Relaxed structures from a DFT study of an adlayer of OH on Mo(321)

They can include metastable forms and reference structures, such as a clean host or a free molecule. Learned potentials proposed many of the starting structures, and made any amorphous part.

A slab (H14Mo66O14), relaxed in rev-vdW-DF2 with the first 30 atoms held:
94
Lattice="9.9571 0 0 -1.9914 11.1768 0 0 0 25" pbc="T T F"
Mo 0 0 6
Mo 7.966 1.863 6
Mo 5.974 3.726 6
Mo 3.983 5.588 6
Mo 1.991 7.451 6
Mo 0 9.314 6
Mo 2.987 0.532 6.841
Mo 0.996 2.395 6.841
Mo 8.961 4.258 6.841
Mo 6.97 6.121 6.841
Mo 4.978 7.983 6.841
Mo 2.987 9.846 6.841
Mo 5.974 1.065 7.683
Mo 3.983 2.927 7.683
Mo 1.991 4.79 7.683
Mo 0 6.653 7.683
Mo 7.966 8.516 7.683
Mo 5.974 10.379 7.683
Mo 8.961 1.597 8.525
Mo 6.97 3.46 8.525
Mo 4.978 5.322 8.525
Mo 2.987 7.185 8.525
Mo 0.996 9.048 8.525
Mo -0.996 10.911 8.525
Mo 3.983 0.266 9.366
Mo 1.991 2.129 9.366
Mo 0 3.992 9.366
Mo 7.966 5.854 9.366
Mo 5.974 7.717 9.366
Mo 3.983 9.58 9.366
Mo 6.985 0.816 10.211
Mo 4.994 2.664 10.189
Mo 2.999 4.533 10.192
Mo 1.006 6.397 10.191
Mo -0.978 8.259 10.201
Mo 6.974 10.129 10.191
Mo 0.036 1.322 11.113
Mo 8 3.168 11.089
Mo 6.023 5.044 11.098
Mo 4.03 6.902 11.088
Mo 2.032 8.774 11.101
Mo 0.035 10.621 11.072
Mo 7.011 7.464 11.836
Mo 5.01 9.306 11.842
Mo 4.994 0.02 11.87
Mo 3.024 1.839 11.875
Mo 1.001 3.739 11.852
Mo -0.955 5.563 11.888
Mo 5.965 2.329 12.732
Mo 3.968 4.118 12.675
Mo 2.029 6.006 12.709
Mo 7.983 9.733 12.693
Mo 7.967 0.394 12.772
Mo 0.038 7.834 12.754
Mo 0.961 1.16 13.538
Mo 6.95 4.902 13.553
Mo 5.034 6.739 13.64
Mo 2.969 8.594 13.559
Mo 9.041 3.027 13.726
Mo 1.047 10.454 13.705
Mo 2.089 3.451 14.329
Mo 7.994 7.184 14.344
Mo 4.025 10.883 14.324
Mo 3.924 1.545 14.423
Mo -0.017 5.285 14.38
Mo 5.912 8.969 14.35
O 7.026 3.031 14.486
O 3.094 6.744 14.518
O -0.968 10.463 14.484
O 9.005 1.13 14.617
O 1.047 8.547 14.562
H 4.913 4.577 15.146
O 5.546 5.338 15.158
H 6.622 2.526 15.262
H 2.697 6.241 15.293
H -1.369 9.989 15.268
H 0.772 8.19 15.436
H 8.845 0.962 15.566
O 5.658 1.316 15.736
O 1.692 5.014 15.732
O 1.399 11.083 15.742
O -0.665 3.736 15.794
O 7.5 8.731 15.761
O -0.572 6.708 15.879
O 3.045 2.637 16.026
O 5.066 10.019 16
H 8.394 3.923 16.132
H 2.575 0.172 16.215
H 3.594 3.268 16.528
H 4.45 9.482 16.532
H 5.349 0.988 16.602
H 1.324 4.658 16.565
H -0.938 6.367 16.716
H 7.191 8.577 16.673

A slab (H14Mo66O14), relaxed in rev-vdW-DF2 with the first 30 atoms held:
94
Lattice="9.9571 0 0 -1.9914 11.1768 0 0 0 25" pbc="T T F"
Mo 0 0 6
Mo 7.966 1.863 6
Mo 5.974 3.726 6
Mo 3.983 5.588 6
Mo 1.991 7.451 6
Mo 0 9.314 6
Mo 2.987 0.532 6.841
Mo 0.996 2.395 6.841
Mo 8.961 4.258 6.841
Mo 6.97 6.121 6.841
Mo 4.978 7.983 6.841
Mo 2.987 9.846 6.841
Mo 5.974 1.065 7.683
Mo 3.983 2.927 7.683
Mo 1.991 4.79 7.683
Mo 0 6.653 7.683
Mo 7.966 8.516 7.683
Mo 5.974 10.379 7.683
Mo 8.961 1.597 8.525
Mo 6.97 3.46 8.525
Mo 4.978 5.322 8.525
Mo 2.987 7.185 8.525
Mo 0.996 9.048 8.525
Mo -0.996 10.911 8.525
Mo 3.983 0.266 9.366
Mo 1.991 2.129 9.366
Mo 0 3.992 9.366
Mo 7.966 5.854 9.366
Mo 5.974 7.717 9.366
Mo 3.983 9.58 9.366
Mo 6.986 0.812 10.202
Mo 4.989 2.666 10.213
Mo 3.009 4.521 10.181
Mo 1.001 6.4 10.203
Mo -0.987 8.263 10.199
Mo 6.975 10.129 10.194
Mo 0.042 1.327 11.117
Mo 8.006 3.172 11.085
Mo 6.017 5.042 11.098
Mo 4.022 6.896 11.086
Mo 2.013 8.79 11.07
Mo 0.034 10.629 11.079
Mo 5.007 9.314 11.825
Mo 3.035 1.845 11.884
Mo 1.018 3.731 11.851
Mo -0.98 5.574 11.873
Mo 6.992 7.456 11.851
Mo 3 11.163 11.882
Mo 1.977 6.02 12.627
Mo 6.002 2.279 12.716
Mo 0.028 7.853 12.739
Mo 7.982 9.738 12.714
Mo 7.98 0.39 12.773
Mo 3.987 4.165 12.762
Mo 0.973 1.164 13.552
Mo 6.96 4.924 13.585
Mo 4.937 6.765 13.58
Mo 2.964 8.517 13.57
Mo 9.034 3.035 13.715
Mo 1.062 10.456 13.73
Mo 2.071 3.479 14.332
Mo 5.926 8.988 14.318
Mo 4.018 10.838 14.313
Mo 3.952 1.552 14.388
Mo -0.022 5.319 14.353
Mo 7.967 7.172 14.361
O 7.019 3.045 14.499
O -0.964 10.462 14.504
O 9.015 1.148 14.624
O 5.02 4.913 14.568
O 1.049 8.536 14.559
O 3.576 7.311 15.222
H 6.627 2.493 15.253
H -1.382 9.986 15.279
H 4.699 4.555 15.425
H 0.784 8.129 15.418
H 2.967 6.565 15.456
H 8.863 1.022 15.58
O 1.723 5.126 15.63
O 5.726 1.239 15.712
O -0.613 3.745 15.779
O 7.463 8.747 15.779
O 1.359 11.155 15.779
O 3.438 2.98 15.889
O -0.556 6.737 15.873
O 4.857 9.768 15.986
H 8.454 3.923 16.145
H 2.463 0.14 16.159
H 4.261 9.024 16.232
H 1.389 4.855 16.509
H 5.43 0.914 16.584
H 3.054 2.653 16.723
H -0.894 6.393 16.72
H 7.09 8.628 16.672

A slab (H14Mo66O14), relaxed in rev-vdW-DF2 with the first 30 atoms held:
94
Lattice="9.9571 0 0 -1.9914 11.1768 0 0 0 25" pbc="T T F"
Mo 0 0 6
Mo 7.966 1.863 6
Mo 5.974 3.726 6
Mo 3.983 5.588 6
Mo 1.991 7.451 6
Mo 0 9.314 6
Mo 2.987 0.532 6.841
Mo 0.996 2.395 6.841
Mo 8.961 4.258 6.841
Mo 6.97 6.121 6.841
Mo 4.978 7.983 6.841
Mo 2.987 9.846 6.841
Mo 5.974 1.065 7.683
Mo 3.983 2.927 7.683
Mo 1.991 4.79 7.683
Mo 0 6.653 7.683
Mo 7.966 8.516 7.683
Mo 5.974 10.379 7.683
Mo 8.961 1.597 8.525
Mo 6.97 3.46 8.525
Mo 4.978 5.322 8.525
Mo 2.987 7.185 8.525
Mo 0.996 9.048 8.525
Mo -0.996 10.911 8.525
Mo 3.983 0.266 9.366
Mo 1.991 2.129 9.366
Mo 0 3.992 9.366
Mo 7.966 5.854 9.366
Mo 5.974 7.717 9.366
Mo 3.983 9.58 9.366
Mo 6.986 0.807 10.205
Mo 4.985 2.678 10.192
Mo 3.002 4.535 10.194
Mo 1.001 6.392 10.192
Mo -0.981 8.256 10.199
Mo 6.977 10.123 10.198
Mo 0.029 1.315 11.105
Mo 7.998 3.172 11.086
Mo 6.014 5.047 11.113
Mo 4.021 6.894 11.076
Mo 2.038 8.764 11.092
Mo 0.041 10.62 11.091
Mo 5.014 0.013 11.833
Mo 3.019 1.857 11.835
Mo 1.006 3.731 11.863
Mo -0.959 5.564 11.878
Mo 6.99 7.462 11.861
Mo 5.022 9.296 11.882
Mo 5.99 2.274 12.703
Mo 2.011 5.998 12.699
Mo 0.023 7.836 12.734
Mo 7.978 9.733 12.713
Mo 7.988 0.384 12.773
Mo 3.994 4.106 12.761
Mo 0.946 1.155 13.553
Mo 6.94 4.909 13.578
Mo 2.947 8.629 13.551
Mo 0.995 10.49 13.593
Mo 9.013 3.021 13.729
Mo 5.015 6.74 13.704
Mo 2.04 3.411 14.317
Mo 8.025 7.177 14.343
Mo 3.917 1.51 14.358
Mo -0.035 5.282 14.383
Mo 5.889 8.997 14.394
Mo 3.975 10.872 14.355
O 6.987 3.016 14.493
O 3.002 6.753 14.45
O -0.927 10.493 14.512
O 8.991 1.119 14.606
O 4.985 4.844 14.609
O 1.038 8.629 14.56
H 6.58 2.51 15.259
H 2.679 6.298 15.28
H -1.363 9.965 15.261
H 0.726 8.201 15.392
H 8.798 0.856 15.528
H 4.75 4.644 15.535
O 1.686 4.977 15.715
O 7.612 8.81 15.725
O 5.535 1.287 15.753
O 9.277 3.73 15.798
O 5.185 7.45 15.786
O -0.502 6.751 15.872
O 3.059 2.539 16.008
O 5.174 10.224 15.982
H 8.379 3.925 16.135
H 5.915 6.939 16.194
H 2.445 1.991 16.53
H 1.345 4.651 16.57
H 4.723 9.601 16.586
H 5.282 1.111 16.677
H -0.843 6.437 16.73
H 7.335 8.678 16.651

A slab (H16Mo66O16), relaxed in rev-vdW-DF2 with the first 30 atoms held:
98
Lattice="9.9571 0 0 -1.9914 11.1768 0 0 0 25" pbc="T T F"
Mo 0 0 6
Mo 7.966 1.863 6
Mo 5.974 3.726 6
Mo 3.983 5.588 6
Mo 1.991 7.451 6
Mo 0 9.314 6
Mo 2.987 0.532 6.841
Mo 0.996 2.395 6.841
Mo 8.961 4.258 6.841
Mo 6.97 6.121 6.841
Mo 4.978 7.983 6.841
Mo 2.987 9.846 6.841
Mo 5.974 1.065 7.683
Mo 3.983 2.927 7.683
Mo 1.991 4.79 7.683
Mo 0 6.653 7.683
Mo 7.966 8.516 7.683
Mo 5.974 10.379 7.683
Mo 8.961 1.597 8.525
Mo 6.97 3.46 8.525
Mo 4.978 5.322 8.525
Mo 2.987 7.185 8.525
Mo 0.996 9.048 8.525
Mo -0.996 10.911 8.525
Mo 3.983 0.266 9.366
Mo 1.991 2.129 9.366
Mo 0 3.992 9.366
Mo 7.966 5.854 9.366
Mo 5.974 7.717 9.366
Mo 3.983 9.58 9.366
Mo 6.979 0.805 10.203
Mo 4.987 2.66 10.188
Mo 3.005 4.533 10.191
Mo 1.002 6.384 10.2
Mo -0.99 8.243 10.163
Mo 6.978 10.129 10.2
Mo 0.03 1.334 11.094
Mo 8.003 3.178 11.077
Mo 6.017 5.047 11.109
Mo 4.011 6.908 11.082
Mo 2.02 8.766 11.059
Mo 0.034 10.638 11.102
Mo 3.007 1.868 11.849
Mo 6.986 7.449 11.838
Mo 1.024 3.691 11.896
Mo -0.949 5.567 11.866
Mo 4.989 9.302 11.879
Mo 3.027 11.145 11.88
Mo 7.973 9.762 12.621
Mo 8.028 0.418 12.739
Mo 5.997 2.245 12.748
Mo 4.035 4.16 12.708
Mo 2.037 5.99 12.71
Mo -0.006 7.877 12.713
Mo 0.943 10.476 13.543
Mo 6.951 4.887 13.561
Mo 8.97 3.016 13.717
Mo 5.027 6.779 13.729
Mo 3.013 8.617 13.681
Mo 1.051 1.103 13.808
Mo 4.059 1.585 14.312
Mo 2.006 3.424 14.331
Mo 8.029 7.2 14.316
Mo 6.024 9.044 14.326
Mo -0.055 5.27 14.372
O 1.01 8.585 14.427
Mo 3.925 10.834 14.4
O 8.999 1.099 14.546
O 6.957 3.001 14.542
O 5.047 4.878 14.534
O 3.004 6.7 14.475
O -0.513 10.672 15.174
H 8.591 0.565 15.317
H 4.652 4.363 15.309
H 2.669 6.236 15.302
H 0.789 8.306 15.345
H 6.703 2.611 15.406
H -1.638 9.398 15.649
O 3.684 3.154 15.696
O 1.626 5.001 15.731
O 7.608 8.699 15.699
O 3.156 9.316 15.73
O 1.31 2.003 15.813
O 9.222 3.742 15.817
O -0.497 6.778 15.809
O 5.188 7.601 15.776
O 5.618 10.621 15.752
O 5.258 0.955 15.942
H 1.7 0.054 15.951
H 0.45 2.359 16.141
H 3.834 8.704 16.115
H 8.346 3.975 16.18
H 5.904 7.257 16.343
H 3.303 2.858 16.546
H 4.821 0.42 16.633
H 1.242 4.705 16.579
H -0.893 6.62 16.685
H 5.391 10.332 16.655

A slab (H16Mo66O16), relaxed in rev-vdW-DF2 with the first 30 atoms held:
98
Lattice="9.9571 0 0 -1.9914 11.1768 0 0 0 25" pbc="T T F"
Mo 0 0 6
Mo 7.966 1.863 6
Mo 5.974 3.726 6
Mo 3.983 5.588 6
Mo 1.991 7.451 6
Mo 0 9.314 6
Mo 2.987 0.532 6.841
Mo 0.996 2.395 6.841
Mo 8.961 4.258 6.841
Mo 6.97 6.121 6.841
Mo 4.978 7.983 6.841
Mo 2.987 9.846 6.841
Mo 5.974 1.065 7.683
Mo 3.983 2.927 7.683
Mo 1.991 4.79 7.683
Mo 0 6.653 7.683
Mo 7.966 8.516 7.683
Mo 5.974 10.379 7.683
Mo 8.961 1.597 8.525
Mo 6.97 3.46 8.525
Mo 4.978 5.322 8.525
Mo 2.987 7.185 8.525
Mo 0.996 9.048 8.525
Mo -0.996 10.911 8.525
Mo 3.983 0.266 9.366
Mo 1.991 2.129 9.366
Mo 0 3.992 9.366
Mo 7.966 5.854 9.366
Mo 5.974 7.717 9.366
Mo 3.983 9.58 9.366
Mo 6.976 0.798 10.184
Mo 4.982 2.664 10.18
Mo 3.002 4.529 10.194
Mo 1 6.387 10.2
Mo -0.981 8.257 10.196
Mo 6.976 10.119 10.19
Mo 0.028 1.319 11.079
Mo 8.003 3.171 11.072
Mo 6.015 5.047 11.098
Mo 4.013 6.897 11.076
Mo 2.022 8.771 11.11
Mo 0.023 10.629 11.098
Mo 2.997 11.176 11.848
Mo 3.011 1.837 11.881
Mo 1.026 3.708 11.889
Mo -0.944 5.565 11.866
Mo 6.992 7.458 11.855
Mo 5.017 9.28 11.861
Mo 7.992 0.375 12.724
Mo 6.003 2.281 12.68
Mo 4.038 4.131 12.714
Mo 2.033 5.991 12.71
Mo 8.004 9.737 12.722
Mo 0.037 7.84 12.763
Mo 6.918 4.905 13.563
Mo 2.936 8.614 13.566
Mo 0.978 1.181 13.728
Mo 8.959 3.017 13.685
Mo 5.01 6.742 13.722
Mo 1.03 10.47 13.755
Mo 3.982 1.564 14.328
Mo 1.989 3.414 14.343
Mo 7.994 7.158 14.33
Mo 4.027 10.878 14.313
Mo -0.089 5.261 14.377
Mo 5.912 8.992 14.37
O 8.917 1.093 14.527
O 6.969 3.025 14.472
O 5.013 4.84 14.538
O 3.005 6.736 14.495
O -0.986 10.426 14.517
O 1.021 8.556 14.601
H 6.569 2.494 15.239
H 4.646 4.356 15.338
H 2.589 6.204 15.254
H -1.348 9.938 15.319
H 8.642 0.681 15.383
H 0.752 8.188 15.471
O 5.649 1.287 15.693
O 1.604 5.025 15.726
O 7.579 8.709 15.735
O 3.298 0.08 15.774
O 1.25 1.903 15.792
O 3.614 3.122 15.757
O 9.208 3.699 15.8
O 5.27 7.458 15.788
O -0.608 6.664 15.893
O 5.426 10.44 15.86
H 2.444 0.432 16.119
H 0.408 2.292 16.129
H 8.306 3.855 16.14
H 4.369 7.623 16.128
H 5.22 1.024 16.532
H 3.156 2.815 16.565
H 1.24 4.777 16.597
H 7.175 8.4 16.569
H -1.02 6.325 16.709
H 5.046 10.144 16.707

A slab (H16Mo66O16), relaxed in rev-vdW-DF2 with the first 30 atoms held:
98
Lattice="9.9571 0 0 -1.9914 11.1768 0 0 0 25" pbc="T T F"
Mo 0 0 6
Mo 7.966 1.863 6
Mo 5.974 3.726 6
Mo 3.983 5.588 6
Mo 1.991 7.451 6
Mo 0 9.314 6
Mo 2.987 0.532 6.841
Mo 0.996 2.395 6.841
Mo 8.961 4.258 6.841
Mo 6.97 6.121 6.841
Mo 4.978 7.983 6.841
Mo 2.987 9.846 6.841
Mo 5.974 1.065 7.683
Mo 3.983 2.927 7.683
Mo 1.991 4.79 7.683
Mo 0 6.653 7.683
Mo 7.966 8.516 7.683
Mo 5.974 10.379 7.683
Mo 8.961 1.597 8.525
Mo 6.97 3.46 8.525
Mo 4.978 5.322 8.525
Mo 2.987 7.185 8.525
Mo 0.996 9.048 8.525
Mo -0.996 10.911 8.525
Mo 3.983 0.266 9.366
Mo 1.991 2.129 9.366
Mo 0 3.992 9.366
Mo 7.966 5.854 9.366
Mo 5.974 7.717 9.366
Mo 3.983 9.58 9.366
Mo 6.984 0.82 10.174
Mo 4.993 2.665 10.196
Mo 2.996 4.52 10.185
Mo 1.006 6.399 10.19
Mo -0.989 8.248 10.2
Mo 6.982 10.121 10.192
Mo 0.028 1.32 11.12
Mo 7.997 3.173 11.111
Mo 6.013 5.033 11.071
Mo 4.023 6.901 11.095
Mo 2.016 8.768 11.077
Mo 0.042 10.633 11.061
Mo 1.012 3.741 11.849
Mo 5 9.313 11.808
Mo 3.023 1.835 11.88
Mo -0.976 5.557 11.912
Mo 7.025 7.42 11.861
Mo 3.028 11.169 11.884
Mo 8.014 0.416 12.728
Mo 6.046 2.284 12.728
Mo 4.009 4.107 12.734
Mo 2.042 6.028 12.702
Mo 0.044 7.852 12.728
Mo 8.026 9.701 12.738
Mo 0.989 1.189 13.525
Mo 4.942 6.705 13.531
Mo 6.97 4.855 13.718
Mo 3.016 8.621 13.692
Mo 1.019 10.475 13.68
Mo 9.055 2.999 13.854
Mo 6.063 8.99 14.224
Mo 2.075 3.487 14.305
Mo 0.015 5.328 14.34
Mo 3.966 10.931 14.257
Mo 3.941 1.515 14.4
Mo 7.844 7.13 14.416
O 4.957 4.844 14.536
O 3.068 6.739 14.532
O 1.024 8.566 14.5
O -0.968 10.498 14.485
O 7.023 2.933 14.553
O 5.945 10.98 14.926
H 8.601 0.487 15.339
O 9.664 1.494 15.32
H 6.612 2.428 15.334
H 2.66 6.23 15.306
H 0.663 8.101 15.318
H 4.676 4.451 15.393
H -0.864 10.528 15.461
O 1.686 5.05 15.71
O 5.629 1.26 15.771
O -0.688 3.943 15.849
O 7.218 5.55 15.797
O -0.418 6.93 15.765
O 3.341 9.459 15.754
O 1.153 11.154 15.755
O 3.351 2.894 15.902
O 7.002 8.36 15.991
H -0.157 2.138 16.05
H 1.834 10.553 16.143
H 8.402 4.312 16.152
H 6.391 5.841 16.226
H 4.017 8.983 16.273
H 7.594 9.007 16.417
H 1.28 4.771 16.554
H -0.778 6.606 16.613
H 5.356 0.951 16.654
H 2.936 2.463 16.672

A slab (H16Mo66O16), relaxed in rev-vdW-DF2 with the first 30 atoms held:
98
Lattice="9.9571 0 0 -1.9914 11.1768 0 0 0 25" pbc="T T F"
Mo 0 0 6
Mo 7.966 1.863 6
Mo 5.974 3.726 6
Mo 3.983 5.588 6
Mo 1.991 7.451 6
Mo 0 9.314 6
Mo 2.987 0.532 6.841
Mo 0.996 2.395 6.841
Mo 8.961 4.258 6.841
Mo 6.97 6.121 6.841
Mo 4.978 7.983 6.841
Mo 2.987 9.846 6.841
Mo 5.974 1.065 7.683
Mo 3.983 2.927 7.683
Mo 1.991 4.79 7.683
Mo 0 6.653 7.683
Mo 7.966 8.516 7.683
Mo 5.974 10.379 7.683
Mo 8.961 1.597 8.525
Mo 6.97 3.46 8.525
Mo 4.978 5.322 8.525
Mo 2.987 7.185 8.525
Mo 0.996 9.048 8.525
Mo -0.996 10.911 8.525
Mo 3.983 0.266 9.366
Mo 1.991 2.129 9.366
Mo 0 3.992 9.366
Mo 7.966 5.854 9.366
Mo 5.974 7.717 9.366
Mo 3.983 9.58 9.366
Mo 6.987 0.816 10.175
Mo 4.996 2.664 10.204
Mo 3.001 4.512 10.165
Mo 1.002 6.404 10.197
Mo -0.988 8.251 10.2
Mo 6.983 10.123 10.191
Mo 0.032 1.322 11.118
Mo 7.999 3.177 11.109
Mo 6.013 5.036 11.065
Mo 4.023 6.906 11.098
Mo 2.021 8.784 11.082
Mo 0.048 10.636 11.058
Mo 1.011 3.732 11.835
Mo 4.998 9.309 11.819
Mo 3.028 1.843 11.882
Mo -0.991 5.566 11.905
Mo 7.019 7.418 11.875
Mo 3.027 11.156 11.893
Mo 2.003 6.051 12.602
Mo 8.022 0.43 12.722
Mo 6.045 2.291 12.72
Mo 3.988 4.163 12.738
Mo 0.072 7.874 12.739
Mo 8.04 9.711 12.742
Mo 1 1.185 13.515
Mo 4.935 6.704 13.536
Mo 7.008 4.865 13.715
Mo 1.032 10.459 13.691
Mo 9.086 3.021 13.839
Mo 3.07 8.571 13.803
Mo 6.093 9.023 14.221
Mo 2.096 3.522 14.293
Mo 0.067 5.363 14.318
Mo 3.981 10.943 14.251
Mo 3.933 1.529 14.393
Mo 7.87 7.139 14.417
O 7.051 2.943 14.536
O 4.995 4.832 14.506
O 1.053 8.551 14.539
O -0.958 10.501 14.489
O 5.965 11.016 14.91
O 3.653 7.085 15.19
H 8.623 0.519 15.326
O -0.265 1.515 15.31
H 6.632 2.441 15.316
H 0.661 8.084 15.344
H 4.711 4.52 15.392
H 2.993 6.368 15.395
H -0.878 10.543 15.467
O 1.788 5.149 15.612
O 3.151 0.007 15.742
O 5.643 1.294 15.742
O -0.618 3.971 15.831
O 7.242 5.554 15.792
O -0.4 6.929 15.77
O 3.298 9.592 15.777
O 3.323 2.891 15.903
H -0.12 2.166 16.033
O 7.023 8.365 15.978
H 8.473 4.333 16.146
H 1.849 10.588 16.131
H 6.422 5.852 16.23
H 3.842 8.958 16.285
H 7.613 8.985 16.445
H 1.445 4.894 16.494
H 5.399 0.964 16.626
H 2.896 2.427 16.647
H -0.748 6.58 16.613

A slab (H18Mo66O18), relaxed in rev-vdW-DF2 with the first 30 atoms held:
102
Lattice="9.9571 0 0 -1.9914 11.1768 0 0 0 25" pbc="T T F"
Mo 0 0 6
Mo 7.966 1.863 6
Mo 5.974 3.726 6
Mo 3.983 5.588 6
Mo 1.991 7.451 6
Mo 0 9.314 6
Mo 2.987 0.532 6.841
Mo 0.996 2.395 6.841
Mo 8.961 4.258 6.841
Mo 6.97 6.121 6.841
Mo 4.978 7.983 6.841
Mo 2.987 9.846 6.841
Mo 5.974 1.065 7.683
Mo 3.983 2.927 7.683
Mo 1.991 4.79 7.683
Mo 0 6.653 7.683
Mo 7.966 8.516 7.683
Mo 5.974 10.379 7.683
Mo 8.961 1.597 8.525
Mo 6.97 3.46 8.525
Mo 4.978 5.322 8.525
Mo 2.987 7.185 8.525
Mo 0.996 9.048 8.525
Mo -0.996 10.911 8.525
Mo 3.983 0.266 9.366
Mo 1.991 2.129 9.366
Mo 0 3.992 9.366
Mo 7.966 5.854 9.366
Mo 5.974 7.717 9.366
Mo 3.983 9.58 9.366
Mo 6.975 0.794 10.183
Mo 4.986 2.657 10.183
Mo 2.995 4.523 10.185
Mo 1 6.385 10.185
Mo -0.992 8.245 10.185
Mo 6.976 10.108 10.186
Mo 0.025 1.318 11.079
Mo 7.99 3.182 11.078
Mo 6.001 5.048 11.08
Mo 4.007 6.909 11.083
Mo 2.01 8.77 11.075
Mo 0.027 10.633 11.083
Mo 3.024 1.837 11.869
Mo 1.031 3.7 11.872
Mo -0.964 5.559 11.88
Mo 7.002 7.421 11.877
Mo 5.012 9.285 11.877
Mo 3.021 11.146 11.882
Mo 8.015 0.4 12.707
Mo 6.04 2.272 12.706
Mo 4.049 4.136 12.704
Mo 2.046 5.991 12.71
Mo 0.055 7.849 12.722
Mo 8.024 9.712 12.706
Mo 0.967 1.173 13.698
Mo 8.939 3.028 13.711
Mo 6.96 4.887 13.718
Mo 4.963 6.755 13.715
Mo 2.95 8.61 13.71
Mo 0.979 10.488 13.732
Mo 3.991 1.535 14.327
Mo 1.991 3.402 14.326
Mo -0.004 5.259 14.343
Mo 7.964 7.124 14.346
Mo 5.979 8.997 14.334
Mo 3.971 10.837 14.348
O 8.942 1.105 14.492
O 6.944 2.953 14.512
O 4.967 4.837 14.521
O 2.969 6.691 14.496
O 0.96 8.557 14.511
O -1.016 10.43 14.486
H 8.578 0.586 15.291
H 6.614 2.463 15.323
H 4.547 4.28 15.275
H 2.638 6.207 15.316
H -1.374 9.903 15.282
H 0.706 8.136 15.375
O 3.187 0.118 15.739
O 3.641 3.131 15.721
O 1.635 4.971 15.739
O 7.642 8.741 15.735
O 3.201 9.342 15.712
O 5.638 10.594 15.74
O 5.572 1.192 15.771
O 1.238 1.925 15.763
O 9.228 3.738 15.77
O -0.413 6.778 15.775
O 5.151 7.566 15.792
O 7.218 5.497 15.862
H 2.345 0.525 16.058
H 0.395 2.309 16.105
H 8.383 4.13 16.104
H 3.847 8.706 16.109
H 6.323 5.348 16.222
H 5.847 7.111 16.302
H 5.057 0.834 16.526
H 3.233 2.886 16.574
H 1.196 4.695 16.567
H -0.873 6.449 16.573
H 5.255 10.409 16.618
H 7.35 8.611 16.656

A slab (H18Mo66O18), relaxed in rev-vdW-DF2 with the first 30 atoms held:
102
Lattice="9.9571 0 0 -1.9914 11.1768 0 0 0 25" pbc="T T F"
Mo 0 0 6
Mo 7.966 1.863 6
Mo 5.974 3.726 6
Mo 3.983 5.588 6
Mo 1.991 7.451 6
Mo 0 9.314 6
Mo 2.987 0.532 6.841
Mo 0.996 2.395 6.841
Mo 8.961 4.258 6.841
Mo 6.97 6.121 6.841
Mo 4.978 7.983 6.841
Mo 2.987 9.846 6.841
Mo 5.974 1.065 7.683
Mo 3.983 2.927 7.683
Mo 1.991 4.79 7.683
Mo 0 6.653 7.683
Mo 7.966 8.516 7.683
Mo 5.974 10.379 7.683
Mo 8.961 1.597 8.525
Mo 6.97 3.46 8.525
Mo 4.978 5.322 8.525
Mo 2.987 7.185 8.525
Mo 0.996 9.048 8.525
Mo -0.996 10.911 8.525
Mo 3.983 0.266 9.366
Mo 1.991 2.129 9.366
Mo 0 3.992 9.366
Mo 7.966 5.854 9.366
Mo 5.974 7.717 9.366
Mo 3.983 9.58 9.366
Mo 6.979 0.794 10.184
Mo 4.984 2.658 10.181
Mo 2.995 4.521 10.185
Mo 1 6.388 10.184
Mo -0.992 8.249 10.184
Mo 6.982 10.108 10.206
Mo 0.029 1.323 11.082
Mo 7.988 3.182 11.076
Mo 5.997 5.045 11.078
Mo 4.008 6.908 11.085
Mo 2.013 8.769 11.076
Mo 0.018 10.633 11.079
Mo 3.024 1.834 11.876
Mo 1.028 3.701 11.867
Mo -0.966 5.562 11.872
Mo 6.999 7.429 11.884
Mo 5.008 9.285 11.871
Mo 3.025 11.147 11.872
Mo 8.027 0.4 12.706
Mo 6.025 2.258 12.706
Mo 4.045 4.133 12.709
Mo 2.043 5.992 12.702
Mo 0.037 7.86 12.711
Mo 8.026 9.715 12.736
Mo 0.99 1.169 13.712
Mo 8.937 3.032 13.701
Mo 6.943 4.874 13.701
Mo 4.957 6.744 13.72
Mo 2.966 8.616 13.701
Mo 0.982 10.47 13.677
Mo 3.979 1.518 14.344
Mo 1.997 3.401 14.32
Mo -0.007 5.265 14.333
Mo 7.945 7.11 14.348
Mo 5.961 8.975 14.337
Mo 3.996 10.841 14.339
O 8.951 1.11 14.482
O 6.952 2.953 14.489
O 4.952 4.82 14.529
O 2.962 6.697 14.487
O 0.976 8.55 14.477
O -0.938 10.504 14.697
H 8.605 0.577 15.279
H 6.592 2.433 15.289
H 4.578 4.301 15.311
H 2.632 6.21 15.308
H 0.65 8.069 15.301
H -0.45 10.703 15.56
O 5.636 1.264 15.739
O 1.215 1.962 15.732
O 1.635 4.977 15.723
O -0.377 6.849 15.739
O 3.163 9.389 15.749
O 5.662 10.591 15.722
O 1.216 11.149 15.743
O 3.595 3.065 15.755
O 9.213 3.762 15.759
O 7.237 5.524 15.785
O 5.058 7.583 15.816
O 7.431 8.515 15.824
H 8.104 9.226 15.81
H 0.37 2.36 16.053
H 8.368 4.147 16.098
H 3.803 8.737 16.143
H 1.863 10.487 16.105
H 6.35 5.646 16.174
H 5.83 7.488 16.41
H 3.101 2.744 16.537
H 5.269 1.066 16.62
H 1.213 4.696 16.558
H -0.815 6.614 16.58
H 5.371 10.352 16.622
